Relaxed crystal structures

Ga3AlAs4 (P-43m), relaxed in HSE06:
{"group": "P-43m", "cell": {"a": 5.683}, "sites": [["Ga", "3c", 0, 0.5, 0.5], ["Al", "1a", 0, 0, 0], ["As", "4e", 0.2497, 0.2497, 0.2497]]}

CuAl3As2Se2 (P-4m2), relaxed in HSE06:
{"group": "P-4m2", "cell": {"a": 3.98, "c": 11.33}, "sites": [["Cu", "1a", 0, 0, 0], ["Al", "1d", 0, 0, 0.5], ["Al", "2f", 0.5, 0.5, 0.2484], ["As", "2g", 0, 0.5, 0.3736], ["Se", "2g", 0, 0.5, 0.8752]]}

Al5As3S3 (Pmm2), relaxed in HSE06:
{"group": "Pmm2", "cell": {"a": 3.884, "b": 11.634, "c": 5.595}, "sites": [["Al", "1a", 0, 0, 0], ["Al", "2g", 0, 0.3456, 0.0329], ["Al", "2h", 0.5, 0.175, 0.5048], ["As", "1c", 0.5, 0, 0.2619], ["As", "2g", 0, 0.1779, 0.7642], ["S", "1b", 0, 0.5, 0.8118], ["S", "2h", 0.5, 0.3354, 0.2685]]}

ZnAlAsS (R3m), relaxed in HSE06:
{"group": "R3m", "cell": {"a": 3.946, "c": 19.132}, "sites": [["Zn", "3a", 0, 0, 0], ["Al", "3a", 0, 0, 0.4969], ["As", "3a", 0, 0, 0.8727], ["S", "3a", 0, 0, 0.3763]]}

AgAl3As2Se2 (P-4m2), relaxed in HSE06:
{"group": "P-4m2", "cell": {"a": 3.997, "c": 11.97}, "sites": [["Ag", "1a", 0, 0, 0], ["Al", "1d", 0, 0, 0.5], ["Al", "2f", 0.5, 0.5, 0.2627], ["As", "2g", 0, 0.5, 0.3808], ["Se", "2g", 0, 0.5, 0.8526]]}
